Relaxed structures: Fm-3m Al(100) on F-43m ZnSe(100)

4 cells of Al(100) on 2 of ZnSe(100), with [01-1] along [001]; the film is strained by +0.3% and +0.3% in the plane and −0.3% along its normal. The learned potential PET-MAD placed the film on the substrate, for up to three pairs of terminations. DFT then relaxed up to 6 Å on each side of the interface, with the rest of the substrate held and the rest of the film rigid, and the same atoms of each slab alone.

The interface (24 Al, 14 Se and 14 Zn atoms), relaxed in r2SCAN+rVV10:
52
Lattice="3.9914 3.9914 0 -3.9914 3.9914 0 0 0 43.2" pbc="T T F"
Zn 1.99 2.002 6.642
Se -0.246 1.996 6.766
Se 0.238 5.988 6.761
Zn -0.005 3.993 8.229
Zn 3.988 3.991 8.228
Se -2 4.002 9.657
Se 1.991 3.98 9.657
Zn -1.996 1.996 11.069
Zn 1.996 1.996 11.069
Se 0 1.996 12.48
Se 0 5.987 12.48
Zn 0 0 13.891
Zn 0 3.991 13.891
Se -1.996 3.991 15.302
Se 1.996 3.991 15.302
Zn -1.996 1.996 16.713
Zn 1.996 1.996 16.713
Se 0 1.996 18.125
Se 0 5.987 18.125
Zn -3.989 3.991 19.535
Zn 0.003 3.991 19.52
Se -1.982 3.992 20.93
Se 1.987 3.992 20.93
Zn -1.989 1.996 22.34
Zn -1.99 5.987 22.34
Se 0.006 1.831 23.739
Se 0.006 6.153 23.738
Zn 0.006 3.993 24.818
Al 0.004 1.879 26.429
Al 0.004 6.112 26.427
Al -1.938 3.995 26.623
Al 1.946 3.996 26.624
Al 0.004 0.005 28.549
Al -1.993 2 28.508
Al 2 2 28.508
Al 0.004 3.995 28.567
Al 0.002 2.003 30.589
Al -1.997 3.996 30.63
Al 2.002 3.996 30.63
Al 0.002 5.99 30.589
Al 0.002 0.005 32.633
Al -1.993 2.001 32.633
Al 1.998 2.001 32.633
Al 0.002 3.996 32.633
Al 0.002 2 34.641
Al -1.993 3.995 34.641
Al 1.998 3.995 34.641
Al 0.002 5.991 34.641
Al -1.992 1.998 36.665
Al -3.988 3.994 36.665
Al 0.003 3.994 36.665
Al -1.992 5.99 36.665

The slab of F-43m ZnSe(100) alone (14 Se and 14 Zn atoms), relaxed in r2SCAN+rVV10:
28
Lattice="3.9914 3.9914 0 -3.9914 3.9914 0 0 0 30.72" pbc="T T F"
Zn 1.99 2.002 6.703
Se -0.246 1.996 6.826
Se 0.238 5.988 6.822
Zn -0.005 3.993 8.289
Zn 3.988 3.991 8.289
Se -2 4.002 9.718
Se 1.991 3.98 9.717
Zn -1.996 1.996 11.129
Zn 1.996 1.996 11.129
Se 0 1.996 12.541
Se 0 5.987 12.541
Zn 0 0 13.952
Zn 0 3.991 13.952
Se -1.996 3.991 15.363
Se 1.996 3.991 15.363
Zn -1.996 1.996 16.774
Zn 1.996 1.996 16.774
Se 0 1.996 18.185
Se 0 5.987 18.185
Zn -3.985 3.992 19.603
Zn 0.005 3.992 19.582
Se -1.974 3.99 21.002
Se 1.984 3.99 20.998
Zn -1.989 1.993 22.432
Zn -1.989 5.987 22.431
Se 0.007 1.757 23.893
Se 0.006 6.231 23.891
Zn 0.004 3.994 24.017

The strained slab of Fm-3m Al(100) alone (24 Al atoms), relaxed in r2SCAN+rVV10:
24
Lattice="3.9914 3.9914 0 -3.9914 3.9914 0 0 0 24" pbc="T T F"
Al -0.002 2.002 6.85
Al -1.998 3.997 6.85
Al 1.993 3.997 6.85
Al -0.002 5.993 6.85
Al -0.003 0.006 8.878
Al -1.998 2.002 8.878
Al 1.993 2.002 8.878
Al -0.003 3.998 8.878
Al -0.003 2.002 10.944
Al -1.999 3.997 10.944
Al 1.993 3.997 10.944
Al -0.003 5.993 10.944
Al -0.003 0.006 13.008
Al -1.999 2.002 13.008
Al 1.992 2.002 13.008
Al -0.003 3.997 13.008
Al -0.003 2.001 15.015
Al -1.999 3.996 15.015
Al 1.992 3.996 15.015
Al -0.003 5.992 15.015
Al -0.002 0.004 17.039
Al -1.998 1.999 17.039
Al 1.993 1.999 17.039
Al -0.002 3.995 17.039

The interface (24 Al, 14 Se and 14 Zn atoms), relaxed in r2SCAN+rVV10:
52
Lattice="3.9914 3.9914 0 -3.9914 3.9914 0 0 0 44.8" pbc="T T F"
Se -0.01 1.993 6.824
Zn -0.003 0.492 8.549
Zn 0 3.499 8.546
Se -1.997 3.993 9.867
Se 1.991 3.994 9.87
Zn -1.974 5.989 11.297
Zn 1.976 5.99 11.298
Se 0 1.996 12.703
Se 0 5.987 12.703
Zn 0 0 14.114
Zn 0 3.991 14.114
Se -1.996 3.991 15.526
Se 1.996 3.991 15.526
Zn -1.996 1.996 16.937
Zn 1.996 1.996 16.937
Se 0 1.996 18.348
Se 0 5.987 18.348
Zn 0 0 19.759
Zn 0 3.991 19.759
Se -1.996 3.99 21.13
Se 1.996 4.021 21.199
Zn -1.995 5.946 22.537
Zn -1.994 2.071 22.606
Se 0.038 2.036 23.988
Se -0.036 6.027 23.987
Zn 0.629 4.056 25.361
Zn 3.365 4.055 25.361
Se -1.994 3.759 26.265
Al 1.997 4.352 27.594
Al -0.263 2.88 27.948
Al 0.264 6.87 27.948
Al -1.996 5.427 27.986
Al 0.001 0.94 29.868
Al -0.003 4.932 29.869
Al -1.996 2.942 30.026
Al 1.995 3.019 30.096
Al 0.012 2.961 32.026
Al -1.996 4.954 32.006
Al 1.995 4.996 31.994
Al -0.013 6.952 32.025
Al -0.001 0.961 34.042
Al -1.997 2.956 34.042
Al 1.995 2.956 34.042
Al -0.001 4.952 34.042
Al -0.001 2.955 36.05
Al -1.997 4.951 36.05
Al 1.995 4.951 36.05
Al -0.001 6.947 36.05
Al 0 0.958 38.074
Al -1.996 2.954 38.074
Al 1.996 2.954 38.074
Al 0 4.95 38.074

The slab of F-43m ZnSe(100) alone (14 Se and 14 Zn atoms), relaxed in r2SCAN+rVV10:
28
Lattice="3.9914 3.9914 0 -3.9914 3.9914 0 0 0 33.6" pbc="T T F"
Se -0.01 1.993 6.687
Zn -0.003 0.492 8.412
Zn 0 3.499 8.409
Se -1.997 3.993 9.73
Se 1.991 3.994 9.733
Zn -1.974 5.989 11.16
Zn 1.976 5.99 11.162
Se 0 1.996 12.566
Se 0 5.987 12.566
Zn 0 0 13.978
Zn 0 3.991 13.978
Se -1.996 3.991 15.389
Se 1.996 3.991 15.389
Zn -1.996 1.996 16.8
Zn 1.996 1.996 16.8
Se 0 1.996 18.211
Se 0 5.987 18.211
Zn 0 0 19.622
Zn 0 3.991 19.622
Se -1.996 3.991 21.047
Se 1.996 3.991 21.015
Zn 1.999 2.025 22.437
Zn 2 5.958 22.437
Se 0.003 1.991 23.864
Se 0.003 5.984 23.866
Zn -3.491 3.986 25.187
Zn -0.498 3.985 25.179
Se -1.99 4.003 26.913
